Relaxed crystal structures

AgCl (Cmcm), relaxed in rev-vdW-DF2:
{"group": "Cmcm", "cell": {"a": 3.745, "b": 11.02, "c": 3.912}, "sites": [["Ag", "4c", 0, 0.1027, 0.25], ["Cl", "4c", 0, 0.3646, 0.25]]}

AgCl (Cmcm), relaxed in rev-vdW-DF2:
{"group": "Cmcm", "cell": {"a": 3.89, "b": 11.447, "c": 4.557}, "sites": [["Ag", "4c", 0, 0.218, 0.25], ["Cl", "4c", 0, 0.8871, 0.25]]}

AgF (Cmcm), relaxed in rev-vdW-DF2:
{"group": "Cmcm", "cell": {"a": 3.187, "b": 9.86, "c": 3.674}, "sites": [["Ag", "4c", 0, 0.113, 0.25], ["F", "4c", 0, 0.3667, 0.25]]}

AgCl (Cmcm), relaxed in r2SCAN+rVV10:
{"group": "Cmcm", "cell": {"a": 3.866, "b": 8.707, "c": 5.595}, "sites": [["Ag", "4c", 0, 0.1497, 0.25], ["Cl", "4c", 0, 0.856, 0.25]]}

AgBr (Cmcm), relaxed in rev-vdW-DF2:
{"group": "Cmcm", "cell": {"a": 3.9, "b": 11.454, "c": 4.077}, "sites": [["Ag", "4c", 0, 0.0956, 0.25], ["Br", "4c", 0, 0.363, 0.25]]}

AgBr (P63/mmc), relaxed in rev-vdW-DF2:
{"group": "P6_3/mmc", "cell": {"a": 4.681, "c": 6.024}, "sites": [["Ag", "2c", "1/3", "2/3", 0.25], ["Br", "2d", "1/3", "2/3", 0.75]]}

AgF (Cmcm), relaxed in rev-vdW-DF2:
{"group": "Cmcm", "cell": {"a": 3.015, "b": 8.15, "c": 4.997}, "sites": [["Ag", "4c", 0, 0.099, 0.25], ["F", "4c", 0, 0.8235, 0.25]]}

AgCl (Fm-3m), relaxed in rev-vdW-DF2:
{"group": "Fm-3m", "cell": {"a": 5.533}, "sites": [["Ag", "4a", 0, 0, 0], ["Cl", "4b", 0.5, 0.5, 0.5]]}

ZnS (Cmcm), relaxed in rev-vdW-DF2:
{"group": "Cmcm", "cell": {"a": 3.952, "b": 11.511, "c": 3.982}, "sites": [["Zn", "4c", 0, 0.2489, 0.25], ["S", "4c", 0, 0.8676, 0.25]]}

AuI (Cmcm), relaxed in rev-vdW-DF2:
{"group": "Cmcm", "cell": {"a": 4.032, "b": 14.983, "c": 4.137}, "sites": [["Au", "4c", 0, 0.2432, 0.25], ["I", "4c", 0, 0.8931, 0.25]]}
